Relaxed structures from a DFT study of a regular O atom near the interface of amorphous Al2O3 on β-Ga2O3(-201)

They can include metastable forms and reference structures, such as a clean host or a free molecule. Learned potentials proposed many of the starting structures, and made any amorphous part.

A reaction's end (Al48Ga60HO162, charge +1), relaxed in HSE06:
271
Lattice="10.5862 0 0 0.3246 10.5813 0 0 0 25.3893" pbc="T T T"
Al 0.465 9.952 0.029
Ga 5.965 8.685 0.131
Ga 3.665 6.664 0.235
Ga 7.845 0.154 0.431
Ga 9.877 2.261 0.357
Ga 1.679 4.245 0.46
O 3.369 4.864 0.817
O 5.445 6.946 0.756
O 7.614 9.078 1.007
O 0.981 2.672 1.074
O 0.402 5.529 1.08
O 4.763 9.974 1.097
O 9.599 0.475 1.166
O 3.888 1.925 1.244
O 6.188 4.029 1.183
O 8.394 6.141 1.162
O 6.653 1.446 1.252
O 2.606 7.71 1.288
O 10.49 8.509 1.306
O 1.853 10.443 1.312
O 8.762 3.395 1.366
Ga 6.438 5.896 2.024
Ga 4.331 3.778 2.095
Ga 2.065 1.611 2.244
Ga 8.686 8.034 2.19
Ga 3.207 9.289 2.175
Ga 1.035 7.203 2.257
Ga 5.056 0.806 2.446
Ga 7.255 2.911 2.51
Ga 9.361 4.961 2.482
Ga 10.84 10.116 2.631
O 2.745 3.23 3.145
O 4.922 5.33 3.119
O 7.104 7.375 3.131
O 3.31 0.397 3.304
O 5.498 2.528 3.347
O 9.886 6.729 3.262
O 7.663 4.642 3.367
O 2.069 6.039 3.426
O 4.287 8.193 3.41
O 1.482 8.844 3.412
O 9.245 9.466 3.435
O 0.613 1.089 3.475
O 10.511 3.927 3.544
O 6.458 10.256 3.499
O 8.328 1.768 3.589
Ga 3.774 6.509 3.969
Ga 5.982 8.542 4.022
Ga 1.643 4.37 4.07
Ga 7.789 0.11 4.165
Ga 10.004 2.272 4.161
Ga 9.758 6.882 5.143
Ga 3.196 0.519 5.172
Ga 5.381 2.645 5.215
Ga 7.565 4.767 5.225
Ga 1.382 8.955 5.26
O 4.901 0.951 5.709
O 7.083 3.076 5.744
O 9.274 5.202 5.717
O 0.857 7.276 5.733
O 3.073 9.425 5.742
O 1.495 4.484 5.931
O 3.671 6.604 5.867
O 5.867 8.705 5.898
O 7.689 0.257 5.999
O 2.064 1.712 5.973
O 9.875 2.389 6.001
O 4.228 3.839 5.952
O 6.414 5.958 5.956
O 8.612 8.054 5.954
O 10.796 10.165 5.99
Ga 4.099 8.352 6.949
Ga 0.504 1.135 6.995
Ga 8.107 2.028 7.025
Ga 2.678 3.253 6.98
Ga 10.29 4.144 6.996
Ga 4.853 5.383 6.952
Ga 1.899 6.234 6.963
Ga 7.055 7.49 6.965
Ga 9.234 9.588 6.994
Ga 6.257 10.482 6.983
O 2.521 7.786 7.947
O 9.315 0.779 8.009
O 6.54 1.452 7.997
O 0.917 2.904 7.998
O 8.725 3.58 8.006
O 3.103 5.025 7.989
O 0.344 5.666 7.995
O 5.276 7.127 7.979
O 7.458 9.23 7.994
O 4.71 9.898 7.97
O 1.545 0.062 8.22
O 3.725 2.189 8.209
O 5.895 4.318 8.214
O 8.087 6.422 8.217
O 10.273 8.521 8.223
Ga 3.239 0.507 8.767
Ga 5.401 2.648 8.795
Ga 7.575 4.764 8.81
Ga 9.777 6.849 8.798
Ga 1.382 8.961 8.777
Ga 5.178 7.243 9.849
Ga 9.203 0.9 9.869
Ga 0.796 3.034 9.861
Ga 2.987 5.142 9.862
Ga 7.355 9.351 9.86
O 0.313 1.349 10.408
O 2.497 3.46 10.405
O 4.678 5.577 10.431
O 6.867 7.674 10.424
O 9.044 9.798 10.416
O 3.129 0.629 10.627
O 8.047 2.099 10.643
O 10.223 4.226 10.639
O 4.013 8.427 10.622
O 1.262 9.081 10.636
O 6.196 10.558 10.62
O 5.302 2.762 10.657
O 7.479 4.883 10.676
O 1.835 6.326 10.67
O 9.673 6.977 10.664
Ga 1.357 0.272 11.631
Ga 6.486 1.518 11.645
Ga 4.645 9.974 11.621
Ga 3.536 2.403 11.666
Ga 8.672 3.647 11.659
Ga 5.702 4.521 11.71
Ga 0.263 5.754 11.685
Ga 7.894 6.62 11.716
Ga 2.461 7.863 11.659
Ga 10.088 8.727 11.668
O 1.986 1.803 12.637
O 10.704 10.284 12.625
O 4.736 1.167 12.718
O 6.931 3.291 12.74
O 4.128 3.953 12.662
O 6.323 6.061 12.703
O 8.525 8.17 12.659
O 2.878 9.604 12.667
O 7.519 0.446 12.848
O 9.712 2.578 12.847
O 9.118 5.402 12.783
O 0.684 7.527 12.782
O 5.678 8.908 12.839
O 1.296 4.672 12.86
O 3.463 6.84 12.953
Ga 9.219 0.898 13.349
Ga 0.824 2.993 13.393
Ga 2.966 5.145 13.45
Ga 7.364 9.347 13.402
Ga 5.161 7.265 13.46
Al 2.796 9.723 14.432
Al 4.673 1.202 14.517
Al 6.885 3.369 14.531
Al 9.143 5.471 14.604
Al 0.562 7.631 14.59
O 4.451 10.148 14.949
O 6.3 1.752 15.016
O 8.536 3.852 15.108
O 0.19 5.965 15.121
O 1.298 0.225 15.155
O 9.085 0.981 15.191
O 0.741 2.894 15.223
O 5.669 4.514 15.22
O 2.164 8.227 15.151
O 7.265 9.483 15.247
O 2.878 5.031 15.26
O 8.023 6.657 15.324
O 5.346 7.363 15.308
O 3.531 2.294 15.366
O 9.992 8.744 15.392
Al 6.439 6.06 15.915
Al 1.859 1.695 16.006
Al 7.316 0.642 16.096
Al 4.061 3.888 16.089
Al 9.655 2.707 16.217
Al 5.571 9.041 16.155
Al 10.498 10.34 16.171
Al 1.361 5.155 16.438
Al 8.467 8.287 16.414
Al 2.342 8.304 16.946
O 5.657 0.108 17.076
O 0.113 1.355 17.125
O 7.978 2.196 17.134
O 10.488 4.16 17.188
O 8.735 10.179 17.217
O 1.514 6.78 17.349
O 6.763 8.068 17.326
O 3.95 9.036 17.253
O 2.655 4.184 17.428
O 6.919 5.243 17.401
O 2.606 1.02 17.549
O 1.036 9.434 17.462
O 5.093 3.505 17.681
O 9.312 7.192 17.703
Al 4.093 0.124 17.899
Al 6.977 3.41 18.083
Al 1.079 0.407 18.28
Al 8.198 5.957 18.355
Al 3.806 4.127 18.707
Al 0.326 7.436 18.67
Al 7.8 0.59 18.768
Al 10.213 4.123 18.915
O 8.46 4.27 18.981
Al 6.654 8.295 19.087
O 6.605 1.946 19.214
O 10.709 5.76 19.555
O 2.121 7.912 19.636
O 4.358 0.447 19.67
O 4.204 5.543 19.675
O 7.488 6.828 19.721
O 4.938 8.33 19.677
O 7.552 9.669 19.678
O 9.142 0.715 19.862
O 0.455 2.898 19.874
O 10.307 8.594 19.919
O 1.162 0.186 19.957
O 3.481 2.963 20.007
Al 3.623 7.166 20.087
Al 5.154 2.094 20.232
Al 1.922 3.103 20.825
Al 1.231 9.111 20.843
Al 9.061 9.646 20.827
Al 4.404 9.671 20.752
Al 10.518 1.293 20.882
O 5.782 3.652 21.088
Al 5.026 5.308 21.349
Al 0.332 5.856 21.298
Al 7.995 6.535 21.392
O 1.675 4.691 21.675
O 9.248 5.278 21.846
O 4.103 6.879 21.776
O 2.925 9.45 21.762
O 8.627 8.085 21.926
O 10.582 10.272 21.904
O 1.624 1.846 21.96
O 0.903 7.355 22.008
O 5.543 9.308 22.049
O 5.179 1.405 22.054
O 6.416 6.232 22.075
O 9.522 2.246 22.242
O 7.798 0.079 22.27
H 4.291 1.265 22.436
O 4.297 4.487 22.832
Al 5.475 7.64 22.819
Al 6.521 10.533 22.797
Al 5.642 3.286 22.881
Al 8.928 3.772 22.913
Al 9.263 0.676 23.207
Al 2.632 4.792 23.191
O 7.238 3.753 23.556
Al 3.112 9.427 23.55
Al 1.725 1.75 23.688
Al 0.982 7.4 23.739
Al 8.642 8.288 23.684
O 3.115 0.582 24.036
O 6.914 8.015 23.962
O 2.061 3.43 24.158
O 2.194 6.169 24.22
O 9.871 7.053 24.245
O 4.274 8.181 24.169
O 1.536 8.983 24.257
O 0.247 1.033 24.356
O 5.323 2.423 24.416
O 9.792 4.17 24.414
O 9.408 9.746 24.375
O 6.191 10.501 24.512
O 8.274 1.67 24.673
Al 4.517 0.98 25.191
Al 6.877 2.882 25.214
Al 9.597 5.67 25.309

A reaction's end (Al48Ga60HO162, charge +1), relaxed in HSE06:
271
Lattice="10.5862 0 0 0.3246 10.5813 0 0 0 25.3893" pbc="T T T"
Al 4.928 1.08 0.044
Al 0.459 9.931 0.022
Ga 5.966 8.657 0.124
Ga 3.648 6.647 0.232
Ga 9.847 2.212 0.342
Ga 7.807 0.121 0.364
Ga 1.642 4.244 0.441
O 3.325 4.86 0.832
O 5.419 6.931 0.775
O 7.611 9.054 1.013
O 0.929 2.675 1.064
O 0.382 5.53 1.079
O 8.393 6.112 1.15
O 4.797 9.976 1.125
O 9.57 0.454 1.155
O 6.51 1.334 1.248
O 8.554 3.329 1.174
O 6.133 4.048 1.22
O 3.884 1.933 1.286
O 2.598 7.708 1.285
O 10.488 8.505 1.304
O 1.855 10.445 1.3
Ga 6.377 5.878 2.046
Ga 4.282 3.767 2.095
Ga 2.039 1.608 2.225
Ga 8.667 8.037 2.196
Ga 3.209 9.282 2.16
Ga 1.026 7.207 2.252
Ga 7.176 2.89 2.496
Ga 9.315 5.016 2.484
Ga 5.008 0.764 2.576
Ga 10.821 10.109 2.622
O 2.693 3.218 3.146
O 7.087 7.34 3.137
O 4.877 5.308 3.15
O 3.268 0.378 3.33
O 9.859 6.743 3.265
O 5.473 2.502 3.382
O 7.653 4.607 3.356
O 2.028 6.034 3.427
O 4.269 8.176 3.416
O 1.467 8.845 3.407
O 9.235 9.456 3.44
O 0.579 1.091 3.456
O 8.293 1.752 3.536
O 10.452 3.913 3.473
O 6.445 10.211 3.552
Ga 3.732 6.499 3.982
Ga 5.965 8.494 4.046
Ga 9.96 2.265 4.143
Ga 1.584 4.363 4.051
Ga 7.779 0.098 4.169
Ga 3.167 0.508 5.202
Ga 5.363 2.64 5.249
Ga 7.547 4.76 5.22
Ga 9.736 6.888 5.152
Ga 1.361 8.954 5.255
O 4.88 0.938 5.715
O 7.074 3.067 5.738
O 9.26 5.196 5.695
O 0.838 7.274 5.73
O 3.051 9.411 5.751
O 1.459 4.475 5.913
O 3.643 6.596 5.876
O 5.844 8.686 5.915
O 7.678 0.259 6
O 2.038 1.71 5.975
O 9.851 2.387 5.982
O 4.205 3.835 5.961
O 6.396 5.951 5.951
O 8.586 8.056 5.954
O 10.775 10.164 5.985
Ga 0.482 1.133 6.996
Ga 8.091 2.024 7.028
Ga 2.653 3.253 6.983
Ga 10.271 4.143 6.988
Ga 4.834 5.379 6.958
Ga 1.879 6.233 6.964
Ga 7.036 7.481 6.976
Ga 4.08 8.344 6.965
Ga 9.218 9.587 6.999
Ga 6.241 10.474 6.991
O 9.303 0.782 8.009
O 6.52 1.451 7.991
O 0.896 2.903 7.993
O 8.709 3.58 7.995
O 3.077 5.019 7.987
O 0.323 5.666 7.984
O 5.261 7.115 7.985
O 2.503 7.779 7.955
O 7.445 9.23 7.997
O 4.692 9.893 7.974
O 1.531 0.057 8.214
O 3.709 2.183 8.203
O 5.883 4.311 8.209
O 8.077 6.414 8.211
O 10.26 8.517 8.217
Ga 3.222 0.505 8.772
Ga 5.383 2.644 8.8
Ga 7.561 4.759 8.812
Ga 9.764 6.847 8.802
Ga 1.367 8.96 8.782
Ga 9.198 0.901 9.874
Ga 0.788 3.035 9.862
Ga 2.977 5.142 9.866
Ga 5.172 7.24 9.859
Ga 7.349 9.352 9.868
O 0.311 1.347 10.401
O 2.492 3.456 10.398
O 4.672 5.57 10.426
O 6.865 7.671 10.417
O 9.043 9.796 10.41
O 3.123 0.627 10.628
O 8.039 2.103 10.636
O 10.216 4.23 10.633
O 4.008 8.428 10.623
O 1.257 9.081 10.637
O 6.19 10.561 10.618
O 5.294 2.761 10.657
O 7.472 4.883 10.674
O 1.828 6.329 10.668
O 9.669 6.979 10.663
Ga 1.354 0.273 11.634
Ga 6.481 1.52 11.649
Ga 4.641 9.975 11.626
Ga 3.532 2.404 11.669
Ga 8.667 3.649 11.659
Ga 5.697 4.523 11.715
Ga 0.258 5.756 11.688
Ga 7.891 6.623 11.719
Ga 2.456 7.863 11.665
Ga 10.086 8.729 11.672
O 1.982 1.806 12.632
O 10.701 10.288 12.621
O 4.736 1.169 12.718
O 6.931 3.295 12.738
O 4.123 3.954 12.659
O 6.318 6.066 12.697
O 8.521 8.174 12.655
O 2.879 9.606 12.667
O 7.521 0.445 12.841
O 9.713 2.577 12.836
O 9.119 5.407 12.779
O 0.686 7.532 12.784
O 5.68 8.906 12.835
O 1.298 4.672 12.854
O 3.464 6.838 12.951
Ga 9.217 0.9 13.352
Ga 0.821 2.995 13.392
Ga 7.363 9.35 13.408
Ga 2.964 5.144 13.455
Ga 5.16 7.267 13.468
Al 2.807 9.728 14.434
Al 4.682 1.207 14.521
Al 6.894 3.377 14.535
Al 9.154 5.48 14.604
Al 0.576 7.636 14.598
O 4.462 10.151 14.946
O 6.311 1.757 15.008
O 8.55 3.86 15.096
O 0.203 5.969 15.117
O 1.309 0.231 15.15
O 9.094 0.983 15.189
O 0.747 2.892 15.217
O 5.678 4.527 15.211
O 2.181 8.232 15.153
O 7.275 9.488 15.248
O 2.886 5.031 15.262
O 8.03 6.666 15.316
O 5.353 7.37 15.311
O 3.541 2.302 15.363
O 10.002 8.751 15.39
Al 6.45 6.067 15.917
Al 1.871 1.7 16.002
Al 7.324 0.656 16.103
Al 4.076 3.894 16.1
Al 9.663 2.713 16.215
Al 5.581 9.05 16.162
Al 10.507 10.346 16.172
Al 1.384 5.16 16.446
Al 8.477 8.294 16.413
Al 2.365 8.312 16.952
O 5.669 0.121 17.068
O 0.126 1.359 17.122
O 7.991 2.213 17.116
O 10.509 4.164 17.179
O 8.745 10.187 17.219
O 1.529 6.789 17.339
O 6.772 8.074 17.326
O 3.97 9.049 17.262
O 2.684 4.198 17.441
O 6.94 5.245 17.393
O 2.622 1.028 17.545
O 1.053 9.439 17.458
O 5.117 3.513 17.665
O 9.33 7.193 17.691
Al 4.116 0.144 17.912
Al 6.987 3.404 18.092
Al 1.098 0.412 18.272
Al 8.222 5.95 18.342
Al 3.848 4.124 18.723
Al 0.343 7.435 18.658
Al 7.808 0.582 18.782
Al 10.237 4.121 18.905
O 8.485 4.268 18.973
Al 6.667 8.285 19.09
O 6.624 1.938 19.209
O 10.738 5.759 19.537
O 2.142 7.905 19.633
O 4.387 0.448 19.674
O 4.221 5.551 19.688
O 7.516 6.823 19.705
O 4.965 8.328 19.711
O 7.568 9.658 19.68
O 1.183 0.183 19.947
O 9.159 0.706 19.865
O 0.48 2.896 19.86
O 10.325 8.588 19.91
O 3.519 2.958 20.012
Al 3.644 7.168 20.116
Al 5.213 2.075 20.319
Al 1.958 3.101 20.801
Al 1.25 9.109 20.822
Al 9.076 9.631 20.827
Al 4.447 9.694 20.766
Al 10.542 1.288 20.87
O 5.843 3.698 21.045
Al 0.371 5.857 21.275
Al 5.061 5.294 21.361
Al 8.02 6.518 21.37
O 1.705 4.689 21.663
O 2.946 9.435 21.744
O 9.291 5.276 21.816
O 4.115 6.865 21.813
O 1.615 1.851 21.937
O 8.653 8.062 21.913
O 10.614 10.262 21.9
O 0.932 7.352 21.999
O 5.299 1.48 22.07
O 6.442 6.253 22.055
O 5.552 9.337 22.093
O 9.551 2.234 22.241
O 7.829 0.016 22.271
Al 6.191 0.076 22.742
Al 5.677 3.179 22.828
O 4.332 4.432 22.825
Al 5.518 7.646 22.815
Al 8.97 3.783 22.87
Al 9.268 0.653 23.184
H 3.739 0.934 23.171
Al 2.679 4.797 23.169
O 7.291 3.792 23.499
Al 3.134 9.36 23.509
Al 1.656 1.81 23.651
Al 0.992 7.396 23.726
Al 8.638 8.288 23.659
O 3.16 0.617 23.903
O 6.932 7.957 23.99
O 2.054 3.449 24.146
O 2.218 6.171 24.21
O 9.887 7.061 24.235
O 4.303 8.183 24.186
O 1.567 8.98 24.254
O 0.263 1.013 24.358
O 9.815 4.181 24.392
O 9.427 9.725 24.371
O 5.464 2.481 24.483
O 6.286 10.487 24.5
O 8.276 1.635 24.634
Al 7.046 3.055 25.186
Al 9.602 5.679 25.285
